Relaxed structures from a DFT study of P on Ta's site at the 1/2⟨111⟩ edge dislocation in Ta (Im-3m)

They can include metastable forms and reference structures, such as a clean host or a free molecule. Learned potentials proposed many of the starting structures, and made any amorphous part.

The defect in the dipole's cell (PTa413), relaxed in PBEsol with the first 235 atoms held:
414
Lattice="32.7401 0 0 0.522 27.8847 -2.6796 0 0 8.0389" pbc="T T T"
Ta 17.391 17.65 -1.373
Ta 11.855 17.828 -1.352
Ta 14.636 17.769 -1.359
Ta 14.77 22.425 -1.352
Ta 9.01 22.459 -1.354
Ta 11.891 22.471 -1.352
Ta 6.016 26.922 -1.368
Ta 8.977 27.024 -1.365
Ta 9.064 17.816 -1.35
Ta 17.841 26.846 -1.341
Ta 11.919 27.045 -1.347
Ta 14.866 26.98 -1.337
Ta 6.184 5.792 -0.051
Ta 9.29 5.956 -0.074
Ta 5.526 10.532 -0.064
Ta 8.22 10.731 -0.057
Ta 18.372 1.148 -0.014
Ta 6.456 1.334 -0.024
Ta 15.372 1.312 -0.002
Ta 9.433 1.44 -0.022
Ta 12.394 1.43 0
Ta 24.4 5.441 -0.013
Ta 27.278 5.415 -0.011
Ta 30.16 5.448 -0.01
Ta 0.31 5.53 -0.017
Ta 21.514 5.519 -0.007
Ta 3.221 5.647 -0.031
Ta 18.609 5.633 0.006
Ta 15.654 5.775 0.022
Ta 24.496 10.09 -0.008
Ta 27.282 10.057 -0.012
Ta 30.071 10.093 -0.016
Ta 21.73 10.191 0.004
Ta 32.836 10.195 -0.029
Ta 2.827 10.346 -0.049
Ta 18.999 10.337 0.022
Ta 16.301 10.52 0.037
Ta 13.612 10.721 0.035
Ta 10.917 10.816 -0.008
Ta 19.126 15.146 -0.025
Ta 5.425 15.317 -0.012
Ta 16.416 15.313 -0.011
Ta 8.166 15.443 -0.017
Ta 13.68 15.44 -0.005
Ta 10.923 15.487 -0.01
Ta 8.097 20.133 -0.005
Ta 13.757 20.134 -0.019
Ta 16.574 20.053 -0.031
Ta 10.927 20.164 -0.012
Ta 16.786 24.638 0.001
Ta 8.014 24.724 -0.022
Ta 13.852 24.733 -0.004
Ta 10.933 24.766 -0.014
Ta 12.561 5.95 0.053
Ta 7.46 8.271 1.176
Ta 10.058 8.4 1.231
Ta 20.44 3.291 1.316
Ta 2.375 3.358 1.334
Ta 17.459 3.445 1.331
Ta 5.379 3.523 1.317
Ta 14.437 3.62 1.349
Ta 8.407 3.675 1.308
Ta 11.422 3.705 1.332
Ta 26.337 7.727 1.329
Ta 29.168 7.74 1.324
Ta 23.509 7.775 1.338
Ta 31.992 7.807 1.313
Ta 2.052 7.918 1.29
Ta 4.8 8.064 1.252
Ta 20.884 12.626 1.33
Ta 18.179 12.797 1.345
Ta 4.556 12.866 1.307
Ta 7.261 13.045 1.297
Ta 10 13.134 1.318
Ta 15.557 17.735 1.316
Ta 7.211 17.77 1.335
Ta 9.994 17.827 1.328
Ta 12.784 17.816 1.326
Ta 15.732 22.398 1.326
Ta 9.971 22.469 1.326
Ta 12.85 22.462 1.329
Ta 15.854 26.941 1.343
Ta 7.006 26.964 1.311
Ta 9.959 27.041 1.319
Ta 12.899 27.032 1.338
Ta 20.7 7.869 1.353
Ta 17.931 8 1.388
Ta 15.235 8.176 1.435
Ta 15.479 12.982 1.357
Ta 12.756 13.113 1.352
Ta 12.629 8.385 1.503
Ta 4.202 5.692 2.644
Ta 7.202 5.856 2.614
Ta 10.363 5.958 2.646
Ta 1.011 10.242 2.645
Ta 3.728 10.404 2.624
Ta 6.424 10.602 2.617
Ta 9.121 10.777 2.63
Ta 4.454 1.229 2.664
Ta 16.371 1.258 2.674
Ta 7.45 1.376 2.654
Ta 13.385 1.398 2.68
Ta 10.42 1.453 2.664
Ta 25.359 5.426 2.667
Ta 28.238 5.42 2.67
Ta 22.477 5.488 2.669
Ta 31.122 5.47 2.668
Ta 1.277 5.566 2.659
Ta 19.581 5.592 2.681
Ta 16.645 5.724 2.694
Ta 13.601 5.907 2.734
Ta 25.423 10.071 2.669
Ta 28.213 10.061 2.667
Ta 30.996 10.12 2.661
Ta 22.649 10.151 2.679
Ta 19.905 10.285 2.695
Ta 17.199 10.456 2.713
Ta 14.51 10.66 2.716
Ta 11.815 10.803 2.696
Ta 17.322 15.259 2.665
Ta 6.336 15.366 2.664
Ta 14.595 15.405 2.675
Ta 9.084 15.467 2.664
Ta 11.843 15.481 2.672
Ta 9.04 20.15 2.671
Ta 14.699 20.112 2.657
Ta 11.871 20.161 2.666
Ta 8.988 24.746 2.66
Ta 14.828 24.707 2.678
Ta 11.906 24.763 2.67
Ta 8.321 8.349 3.827
Ta 5.696 8.124 3.917
Ta 21.424 3.248 3.995
Ta 3.371 3.411 4.008
Ta 18.457 3.39 4.005
Ta 6.389 3.582 3.99
Ta 15.448 3.561 4.022
Ta 9.412 3.696 3.997
Ta 12.428 3.689 4.02
Ta 27.281 7.724 4.008
Ta 0.189 7.84 3.988
Ta 21.633 7.833 4.026
Ta 24.45 7.754 4.015
Ta 30.111 7.757 4.001
Ta 2.975 7.963 3.957
Ta 10.906 8.393 4.021
Ta 21.789 12.573 4.006
Ta 2.755 12.745 3.994
Ta 19.079 12.739 4.021
Ta 5.456 12.93 3.983
Ta 16.379 12.921 4.033
Ta 8.17 13.087 3.979
Ta 10.92 13.139 4.009
Ta 13.668 13.081 4.038
Ta 16.476 17.695 3.991
Ta 8.136 17.797 4.011
Ta 10.925 17.831 4.008
Ta 13.711 17.797 4.004
Ta 8.049 22.442 4.005
Ta 13.809 22.446 4.009
Ta 16.695 22.367 4.003
Ta 10.931 22.473 4.006
Ta 16.845 26.896 4.022
Ta 7.993 26.998 3.992
Ta 10.939 27.048 4.005
Ta 13.882 27.01 4.021
Ta 18.849 7.953 4.055
Ta 16.126 8.109 4.093
Ta 13.497 8.335 4.184
Ta 17.372 1.202 5.349
Ta 5.456 1.284 5.339
Ta 8.444 1.413 5.335
Ta 26.318 5.417 5.347
Ta 29.198 5.43 5.35
Ta 23.439 5.462 5.347
Ta 32.085 5.498 5.346
Ta 2.246 5.605 5.333
Ta 5.189 5.74 5.317
Ta 8.249 5.922 5.276
Ta 26.352 10.06 5.348
Ta 29.143 10.073 5.346
Ta 31.918 10.155 5.336
Ta 1.921 10.292 5.318
Ta 4.627 10.466 5.299
Ta 7.32 10.672 5.3
Ta 10.018 10.806 5.327
Ta 18.225 15.203 5.339
Ta 7.25 15.409 5.342
Ta 10.004 15.482 5.346
Ta 12.814 20.15 5.343
Ta 15.638 20.085 5.333
Ta 9.983 20.16 5.349
Ta 7.038 24.697 5.336
Ta 9.961 24.76 5.342
Ta 11.407 1.449 5.353
Ta 14.378 1.357 5.36
Ta 20.549 5.554 5.356
Ta 17.63 5.677 5.368
Ta 14.644 5.837 5.394
Ta 11.507 5.959 5.377
Ta 23.571 10.117 5.355
Ta 20.815 10.236 5.369
Ta 18.097 10.394 5.388
Ta 15.404 10.589 5.397
Ta 12.712 10.77 5.39
Ta 15.508 15.362 5.352
Ta 12.762 15.465 5.354
Ta 7.156 20.11 5.358
Ta 15.805 24.675 5.359
Ta 12.879 24.753 5.352
Ta 9.189 8.391 6.52
Ta 3.892 8.011 6.624
Ta 6.586 8.191 6.572
Ta 19.451 3.338 6.679
Ta 4.373 3.466 6.682
Ta 16.456 3.501 6.696
Ta 7.401 3.637 6.664
Ta 10.419 3.708 6.684
Ta 13.432 3.663 6.708
Ta 25.393 7.737 6.691
Ta 28.225 7.728 6.686
Ta 22.569 7.802 6.701
Ta 31.052 7.78 6.677
Ta 1.123 7.877 6.66
Ta 19.771 7.909 6.722
Ta 19.98 12.682 6.695
Ta 3.656 12.804 6.67
Ta 17.279 12.858 6.708
Ta 6.357 12.991 6.659
Ta 14.575 13.037 6.719
Ta 9.083 13.117 6.666
Ta 11.839 13.132 6.7
Ta 17.023 8.051 6.76
Ta 14.357 8.252 6.83
Ta 11.758 8.401 6.805
Ta 25.495 17.15 -1.373
Ta 22.803 17.284 -1.379
Ta 20.106 17.482 -1.385
Ta 23.572 22.033 -1.383
Ta 20.568 22.208 -1.364
Ta 17.655 22.332 -1.359
Ta 26.814 26.425 -1.38
Ta 23.827 26.527 -1.374
Ta 29.764 26.458 -1.362
Ta 32.755 26.604 -1.355
Ta 20.835 26.687 -1.355
Ta 3.025 26.775 -1.362
Ta 28.177 17.169 -1.321
Ta 30.878 17.218 -1.317
Ta 0.841 17.41 -1.309
Ta 3.55 17.588 -1.326
Ta 6.292 17.732 -1.342
Ta 26.767 22.022 -1.253
Ta 30.024 21.963 -1.295
Ta 33.066 22.141 -1.333
Ta 3.243 22.283 -1.346
Ta 6.13 22.391 -1.35
Ta 24.717 19.559 -0.141
Ta 22.075 19.769 -0.078
Ta 19.356 19.927 -0.051
Ta 27.267 0.816 -0.022
Ta 24.336 0.864 -0.038
Ta 30.205 0.883 -0.005
Ta 0.441 1.015 -0.004
Ta 21.374 0.985 -0.029
Ta 3.45 1.178 -0.014
Ta 24.551 14.816 -0.029
Ta 27.288 14.796 -0.006
Ta 30.022 14.825 0.012
Ta 21.834 14.96 -0.031
Ta 32.739 14.953 0.012
Ta 2.707 15.14 -0.002
Ta 27.323 19.637 0.024
Ta 2.514 19.915 0.029
Ta 5.289 20.044 0.005
Ta 25.698 24.241 -0.04
Ta 28.783 24.152 -0.019
Ta 22.728 24.319 -0.02
Ta 31.853 24.304 -0.019
Ta 2.118 24.486 -0.021
Ta 19.745 24.5 -0.007
Ta 5.081 24.63 -0.026
Ta 29.941 19.543 0.146
Ta 32.551 19.742 0.063
P 28.557 21.819 1.12
Ta 26.305 3.117 1.324
Ta 29.217 3.136 1.334
Ta 23.388 3.176 1.315
Ta 32.147 3.224 1.338
Ta 26.369 12.424 1.328
Ta 29.117 12.439 1.332
Ta 23.618 12.483 1.325
Ta 31.859 12.525 1.331
Ta 1.847 12.686 1.319
Ta 23.701 17.221 1.302
Ta 26.398 17.164 1.315
Ta 21.004 17.421 1.291
Ta 4.458 17.641 1.349
Ta 18.299 17.596 1.303
Ta 24.513 21.969 1.3
Ta 1.333 22.194 1.344
Ta 21.531 22.155 1.312
Ta 4.209 22.324 1.335
Ta 18.621 22.293 1.319
Ta 7.09 22.419 1.328
Ta 27.774 26.363 1.32
Ta 24.829 26.469 1.321
Ta 30.743 26.482 1.323
Ta 21.839 26.627 1.32
Ta 1.014 26.661 1.322
Ta 4.024 26.83 1.315
Ta 18.837 26.796 1.336
Ta 29.079 17.186 1.373
Ta 31.774 17.278 1.367
Ta 1.742 17.474 1.37
Ta 31.168 22.007 1.366
Ta 25.313 0.841 2.65
Ta 22.356 0.949 2.648
Ta 22.736 14.896 2.647
Ta 25.521 19.499 2.569
Ta 22.937 19.696 2.581
Ta 20.258 19.877 2.622
Ta 17.501 20.013 2.643
Ta 26.815 24.007 2.586
Ta 29.853 24.196 2.644
Ta 28.246 0.824 2.666
Ta 31.193 0.914 2.679
Ta 1.443 1.067 2.673
Ta 19.37 1.097 2.661
Ta 25.464 14.8 2.655
Ta 28.2 14.805 2.681
Ta 30.928 14.856 2.696
Ta 0.898 15.019 2.687
Ta 20.03 15.084 2.654
Ta 3.61 15.2 2.674
Ta 28.106 19.704 2.71
Ta 0.683 19.819 2.731
Ta 3.423 19.961 2.704
Ta 6.219 20.081 2.682
Ta 23.766 24.244 2.655
Ta 20.74 24.445 2.67
Ta 32.858 24.363 2.664
Ta 3.107 24.541 2.659
Ta 17.767 24.597 2.679
Ta 6.062 24.666 2.654
Ta 30.755 19.595 2.822
Ta 24.362 3.144 3.997
Ta 27.275 3.109 4.004
Ta 30.188 3.154 4.015
Ta 0.388 3.262 4.019
Ta 27.284 12.422 4.009
Ta 24.532 12.453 4.004
Ta 30.032 12.458 4.013
Ta 32.773 12.574 4.007
Ta 24.601 17.167 3.984
Ta 27.292 17.172 4.014
Ta 29.975 17.186 4.049
Ta 21.902 17.352 3.975
Ta 2.641 17.534 4.042
Ta 19.203 17.539 3.978
Ta 5.372 17.69 4.022
Ta 25.516 21.93 4.037
Ta 29.002 21.983 3.996
Ta 22.513 22.096 3.993
Ta 32.071 22.078 4.043
Ta 2.271 22.244 4.024
Ta 19.588 22.251 4
Ta 5.168 22.36 4.014
Ta 25.828 26.409 3.972
Ta 28.769 26.409 3.997
Ta 31.746 26.545 4.011
Ta 22.839 26.565 3.988
Ta 2.021 26.722 4.001
Ta 19.833 26.74 4.01
Ta 5.021 26.878 3.993
Ta 32.673 17.351 4.053
Ta 23.809 19.605 5.233
Ta 26.293 0.81 5.334
Ta 29.222 0.84 5.349
Ta 23.352 0.893 5.324
Ta 20.373 1.038 5.336
Ta 2.447 1.123 5.349
Ta 23.642 14.848 5.327
Ta 26.375 14.792 5.345
Ta 20.931 15.021 5.331
Ta 4.517 15.257 5.35
Ta 26.428 19.579 5.303
Ta 21.159 19.822 5.297
Ta 18.428 19.971 5.318
Ta 27.784 24.137 5.311
Ta 24.763 24.22 5.326
Ta 30.82 24.234 5.337
Ta 1.113 24.428 5.342
Ta 21.735 24.386 5.343
Ta 4.098 24.586 5.335
Ta 32.185 0.961 5.358
Ta 29.108 14.814 5.367
Ta 31.834 14.898 5.377
Ta 1.803 15.082 5.361
Ta 1.591 19.868 5.398
Ta 4.355 20.005 5.372
Ta 18.753 24.549 5.355
Ta 29.009 19.562 5.464
Ta 31.632 19.686 5.454
Ta 25.333 3.125 6.68
Ta 28.244 3.117 6.687
Ta 22.409 3.208 6.675
Ta 31.165 3.187 6.695
Ta 1.379 3.31 6.696
Ta 25.45 12.433 6.685
Ta 28.2 12.428 6.69
Ta 22.704 12.524 6.685
Ta 30.947 12.486 6.692
Ta 0.942 12.627 6.682

The defect in the dipole's cell (PTa413), relaxed in PBEsol with the first 229 atoms held:
414
Lattice="32.7401 0 0 0.522 27.8847 -2.6796 0 0 8.0389" pbc="T T T"
Ta 11.855 17.828 -1.352
Ta 14.636 17.769 -1.359
Ta 6.124 22.392 -1.351
Ta 14.77 22.425 -1.352
Ta 9.01 22.459 -1.354
Ta 11.891 22.471 -1.352
Ta 20.839 26.683 -1.354
Ta 3.021 26.77 -1.357
Ta 6.016 26.922 -1.368
Ta 8.977 27.024 -1.365
Ta 6.289 17.736 -1.341
Ta 9.064 17.816 -1.35
Ta 17.841 26.846 -1.341
Ta 11.919 27.045 -1.347
Ta 14.866 26.98 -1.337
Ta 6.184 5.792 -0.051
Ta 9.29 5.956 -0.074
Ta 5.526 10.532 -0.064
Ta 8.22 10.731 -0.057
Ta 27.271 0.84 -0.009
Ta 24.329 0.877 -0.025
Ta 30.217 0.892 0.003
Ta 0.45 1.016 0.001
Ta 21.366 0.99 -0.026
Ta 18.372 1.148 -0.014
Ta 3.452 1.175 -0.011
Ta 6.456 1.334 -0.024
Ta 15.372 1.312 -0.002
Ta 9.433 1.44 -0.022
Ta 12.394 1.43 0
Ta 24.4 5.441 -0.013
Ta 30.16 5.448 -0.01
Ta 0.31 5.53 -0.017
Ta 21.514 5.519 -0.007
Ta 3.221 5.647 -0.031
Ta 18.609 5.633 0.006
Ta 15.654 5.775 0.022
Ta 16.301 10.52 0.037
Ta 13.612 10.721 0.035
Ta 10.917 10.816 -0.008
Ta 8.166 15.443 -0.017
Ta 13.68 15.44 -0.005
Ta 10.923 15.487 -0.01
Ta 8.097 20.133 -0.005
Ta 13.757 20.134 -0.019
Ta 10.927 20.164 -0.012
Ta 5.075 24.625 -0.025
Ta 16.786 24.638 0.001
Ta 8.014 24.724 -0.022
Ta 13.852 24.733 -0.004
Ta 10.933 24.766 -0.014
Ta 12.561 5.95 0.053
Ta 7.46 8.271 1.176
Ta 10.058 8.4 1.231
Ta 26.304 3.124 1.326
Ta 29.222 3.143 1.336
Ta 23.382 3.18 1.318
Ta 32.152 3.226 1.341
Ta 20.44 3.291 1.316
Ta 2.375 3.358 1.334
Ta 17.459 3.445 1.331
Ta 5.379 3.523 1.317
Ta 14.437 3.62 1.349
Ta 8.407 3.675 1.308
Ta 11.422 3.705 1.332
Ta 2.052 7.918 1.29
Ta 4.8 8.064 1.252
Ta 7.261 13.045 1.297
Ta 10 13.134 1.318
Ta 15.557 17.735 1.316
Ta 7.211 17.77 1.335
Ta 9.994 17.827 1.328
Ta 12.784 17.816 1.326
Ta 7.087 22.419 1.327
Ta 15.732 22.398 1.326
Ta 9.971 22.469 1.326
Ta 12.85 22.462 1.329
Ta 1.018 26.662 1.331
Ta 4.022 26.824 1.318
Ta 18.84 26.792 1.334
Ta 15.854 26.941 1.343
Ta 7.006 26.964 1.311
Ta 9.959 27.041 1.319
Ta 12.899 27.032 1.338
Ta 17.931 8 1.388
Ta 15.235 8.176 1.435
Ta 15.479 12.982 1.357
Ta 12.756 13.113 1.352
Ta 12.629 8.385 1.503
Ta 4.202 5.692 2.644
Ta 7.202 5.856 2.614
Ta 10.363 5.958 2.646
Ta 6.424 10.602 2.617
Ta 9.121 10.777 2.63
Ta 28.251 0.848 2.677
Ta 22.357 0.944 2.652
Ta 25.311 0.855 2.658
Ta 31.204 0.927 2.684
Ta 1.449 1.067 2.677
Ta 19.371 1.094 2.661
Ta 4.454 1.229 2.664
Ta 16.371 1.258 2.674
Ta 7.45 1.376 2.654
Ta 13.385 1.398 2.68
Ta 10.42 1.453 2.664
Ta 25.359 5.426 2.667
Ta 22.477 5.488 2.669
Ta 31.122 5.47 2.668
Ta 1.277 5.566 2.659
Ta 19.581 5.592 2.681
Ta 16.645 5.724 2.694
Ta 13.601 5.907 2.734
Ta 17.199 10.456 2.713
Ta 14.51 10.66 2.716
Ta 11.815 10.803 2.696
Ta 6.336 15.366 2.664
Ta 14.595 15.405 2.675
Ta 9.084 15.467 2.664
Ta 11.843 15.481 2.672
Ta 6.216 20.083 2.682
Ta 9.04 20.15 2.671
Ta 14.699 20.112 2.657
Ta 11.871 20.161 2.666
Ta 3.096 24.533 2.661
Ta 17.771 24.595 2.679
Ta 6.058 24.664 2.655
Ta 8.988 24.746 2.66
Ta 14.828 24.707 2.678
Ta 11.906 24.763 2.67
Ta 8.321 8.349 3.827
Ta 5.696 8.124 3.917
Ta 27.276 3.122 4.009
Ta 21.424 3.248 3.995
Ta 24.357 3.154 4
Ta 30.196 3.165 4.017
Ta 0.395 3.265 4.02
Ta 3.371 3.411 4.008
Ta 18.457 3.39 4.005
Ta 6.389 3.582 3.99
Ta 15.448 3.561 4.022
Ta 9.412 3.696 3.997
Ta 12.428 3.689 4.02
Ta 2.975 7.963 3.957
Ta 10.906 8.393 4.021
Ta 5.456 12.93 3.983
Ta 16.379 12.921 4.033
Ta 8.17 13.087 3.979
Ta 10.92 13.139 4.009
Ta 13.668 13.081 4.038
Ta 8.136 17.797 4.011
Ta 10.925 17.831 4.008
Ta 13.711 17.797 4.004
Ta 5.159 22.36 4.012
Ta 8.049 22.442 4.005
Ta 13.809 22.446 4.009
Ta 16.695 22.367 4.003
Ta 10.931 22.473 4.006
Ta 2.019 26.716 4.007
Ta 19.839 26.737 4.01
Ta 5.021 26.875 3.994
Ta 16.845 26.896 4.022
Ta 7.993 26.998 3.992
Ta 10.939 27.048 4.005
Ta 13.882 27.01 4.021
Ta 18.849 7.953 4.055
Ta 16.126 8.109 4.093
Ta 13.497 8.335 4.184
Ta 26.291 0.843 5.343
Ta 23.344 0.906 5.332
Ta 20.37 1.039 5.337
Ta 17.372 1.202 5.349
Ta 5.456 1.284 5.339
Ta 8.444 1.413 5.335
Ta 29.198 5.43 5.35
Ta 23.439 5.462 5.347
Ta 32.085 5.498 5.346
Ta 2.246 5.605 5.333
Ta 5.189 5.74 5.317
Ta 8.249 5.922 5.276
Ta 4.627 10.466 5.299
Ta 7.32 10.672 5.3
Ta 10.018 10.806 5.327
Ta 7.25 15.409 5.342
Ta 10.004 15.482 5.346
Ta 12.814 20.15 5.343
Ta 15.638 20.085 5.333
Ta 9.983 20.16 5.349
Ta 4.088 24.581 5.337
Ta 7.038 24.697 5.336
Ta 9.961 24.76 5.342
Ta 29.233 0.866 5.36
Ta 32.195 0.968 5.363
Ta 2.45 1.121 5.352
Ta 11.407 1.449 5.353
Ta 14.378 1.357 5.36
Ta 20.549 5.554 5.356
Ta 17.63 5.677 5.368
Ta 14.644 5.837 5.394
Ta 11.507 5.959 5.377
Ta 15.404 10.589 5.397
Ta 12.712 10.77 5.39
Ta 15.508 15.362 5.352
Ta 12.762 15.465 5.354
Ta 7.156 20.11 5.358
Ta 18.76 24.547 5.355
Ta 15.805 24.675 5.359
Ta 12.879 24.753 5.352
Ta 9.189 8.391 6.52
Ta 3.892 8.011 6.624
Ta 6.586 8.191 6.572
Ta 25.331 3.135 6.682
Ta 28.249 3.129 6.692
Ta 22.405 3.211 6.675
Ta 31.172 3.193 6.699
Ta 1.382 3.31 6.697
Ta 19.451 3.338 6.679
Ta 4.373 3.466 6.682
Ta 16.456 3.501 6.696
Ta 7.401 3.637 6.664
Ta 10.419 3.708 6.684
Ta 13.432 3.663 6.708
Ta 19.771 7.909 6.722
Ta 6.357 12.991 6.659
Ta 14.575 13.037 6.719
Ta 9.083 13.117 6.666
Ta 11.839 13.132 6.7
Ta 17.023 8.051 6.76
Ta 14.357 8.252 6.83
Ta 11.758 8.401 6.805
Ta 25.51 17.098 -1.413
Ta 22.837 17.306 -1.419
Ta 20.131 17.49 -1.395
Ta 17.398 17.65 -1.375
Ta 26.688 21.872 -1.397
Ta 23.554 22.053 -1.407
Ta 20.578 22.202 -1.38
Ta 17.661 22.329 -1.361
Ta 26.804 26.43 -1.359
Ta 23.838 26.526 -1.365
Ta 28.174 17.094 -1.338
Ta 30.858 17.249 -1.307
Ta 0.821 17.426 -1.306
Ta 3.537 17.597 -1.321
Ta 29.998 22.001 -1.276
Ta 33.026 22.154 -1.316
Ta 3.221 22.284 -1.337
Ta 29.76 26.476 -1.339
Ta 32.755 26.61 -1.342
Ta 24.732 19.558 -0.23
Ta 22.095 19.779 -0.107
Ta 19.368 19.927 -0.064
Ta 27.279 5.415 -0.01
Ta 24.491 10.091 -0.006
Ta 27.282 10.051 -0.011
Ta 30.074 10.094 -0.016
Ta 21.727 10.196 0.003
Ta 32.838 10.201 -0.027
Ta 2.825 10.35 -0.048
Ta 18.999 10.341 0.021
Ta 27.286 14.738 -0.009
Ta 24.556 14.818 -0.026
Ta 30.017 14.818 0.004
Ta 21.847 14.975 -0.035
Ta 32.726 14.973 0.011
Ta 19.141 15.149 -0.027
Ta 2.694 15.15 0.002
Ta 5.42 15.318 -0.012
Ta 16.422 15.314 -0.011
Ta 27.298 19.456 -0.024
Ta 2.483 19.922 0.043
Ta 5.275 20.048 0.007
Ta 16.578 20.05 -0.03
Ta 25.789 24.189 -0.032
Ta 28.795 24.187 0.006
Ta 22.766 24.325 -0.027
Ta 31.821 24.312 0.005
Ta 2.099 24.48 -0.011
Ta 19.755 24.495 -0.01
Ta 32.496 19.772 0.086
Ta 29.861 19.556 0.205
Ta 26.335 7.724 1.331
Ta 29.17 7.739 1.323
Ta 23.506 7.777 1.339
Ta 31.994 7.808 1.314
Ta 26.365 12.407 1.333
Ta 29.133 12.397 1.314
Ta 23.608 12.493 1.323
Ta 31.867 12.531 1.331
Ta 20.887 12.635 1.331
Ta 1.845 12.693 1.32
Ta 18.183 12.802 1.344
Ta 4.551 12.871 1.309
Ta 26.406 17.097 1.313
Ta 23.723 17.253 1.284
Ta 21.024 17.429 1.284
Ta 18.31 17.599 1.298
Ta 24.582 22.006 1.252
Ta 21.562 22.163 1.296
Ta 4.191 22.321 1.338
Ta 18.63 22.291 1.314
Ta 27.788 26.429 1.333
Ta 24.831 26.486 1.315
Ta 30.756 26.513 1.342
Ta 21.839 26.629 1.32
Ta 20.699 7.871 1.353
Ta 29.069 17.101 1.386
Ta 31.744 17.302 1.398
Ta 1.714 17.486 1.374
Ta 4.447 17.649 1.351
Ta 27.875 21.88 1.357
Ta 31.029 22.045 1.385
Ta 1.271 22.193 1.358
Ta 25.54 19.59 2.406
Ta 1.011 10.247 2.647
Ta 3.726 10.408 2.624
Ta 22.763 14.924 2.643
Ta 20.043 15.09 2.649
Ta 22.955 19.699 2.564
Ta 20.28 19.883 2.607
Ta 17.509 20.013 2.645
Ta 28.239 5.418 2.67
Ta 25.42 10.069 2.671
Ta 28.215 10.053 2.668
Ta 30.998 10.124 2.663
Ta 22.646 10.158 2.679
Ta 19.905 10.29 2.695
Ta 28.222 14.701 2.651
Ta 25.488 14.792 2.667
Ta 30.923 14.867 2.704
Ta 0.89 15.033 2.69
Ta 3.605 15.211 2.678
Ta 17.327 15.261 2.664
Ta 0.635 19.822 2.746
Ta 3.405 19.969 2.706
Ta 26.796 24.16 2.656
Ta 29.799 24.207 2.69
Ta 23.775 24.272 2.651
Ta 20.751 24.441 2.665
Ta 32.833 24.369 2.68
Ta 28.088 19.371 2.824
Ta 30.673 19.634 2.84
Ta 24.705 17.201 3.931
Ta 27.281 7.719 4.008
Ta 0.189 7.844 3.989
Ta 21.633 7.836 4.025
Ta 24.449 7.753 4.016
Ta 30.113 7.756 4
Ta 27.283 12.373 4.008
Ta 24.53 12.453 4.003
Ta 30.035 12.456 4.013
Ta 21.798 12.586 4.004
Ta 32.77 12.59 4.01
Ta 19.084 12.747 4.02
Ta 2.748 12.753 3.995
P 27.282 16.715 4.02
Ta 21.938 17.362 3.958
Ta 2.621 17.543 4.044
Ta 19.225 17.546 3.974
Ta 5.363 17.693 4.023
Ta 16.482 17.693 3.992
Ta 25.689 21.91 3.968
Ta 28.892 21.913 4.041
Ta 22.557 22.11 3.969
Ta 2.251 22.24 4.028
Ta 19.599 22.249 3.989
Ta 25.819 26.449 3.994
Ta 28.773 26.442 4.019
Ta 22.843 26.572 3.995
Ta 31.752 26.556 4.021
Ta 29.861 17.204 4.083
Ta 32.642 17.358 4.06
Ta 32.026 22.101 4.051
Ta 26.512 19.348 5.166
Ta 23.924 19.64 5.179
Ta 26.318 5.415 5.347
Ta 26.35 10.051 5.348
Ta 29.145 10.072 5.345
Ta 31.92 10.163 5.336
Ta 1.921 10.297 5.318
Ta 23.647 14.865 5.313
Ta 20.943 15.033 5.325
Ta 18.233 15.209 5.337
Ta 21.216 19.829 5.271
Ta 18.447 19.973 5.312
Ta 24.786 24.212 5.324
Ta 21.757 24.384 5.338
Ta 23.568 10.12 5.353
Ta 20.814 10.24 5.367
Ta 18.099 10.398 5.388
Ta 26.347 14.693 5.37
Ta 29.082 14.79 5.351
Ta 31.81 14.922 5.373
Ta 1.792 15.091 5.364
Ta 4.513 15.264 5.352
Ta 1.57 19.878 5.411
Ta 4.343 20.01 5.372
Ta 27.786 24.157 5.357
Ta 30.81 24.263 5.365
Ta 1.1 24.426 5.353
Ta 31.636 19.691 5.455
Ta 29.051 19.593 5.599
Ta 25.392 7.736 6.693
Ta 28.227 7.726 6.684
Ta 22.567 7.803 6.701
Ta 31.055 7.782 6.676
Ta 1.124 7.879 6.66
Ta 25.433 12.394 6.702
Ta 28.201 12.406 6.683
Ta 22.7 12.528 6.684
Ta 30.959 12.494 6.692
Ta 0.944 12.639 6.683
Ta 19.987 12.688 6.694
Ta 3.652 12.809 6.671
Ta 17.283 12.862 6.707
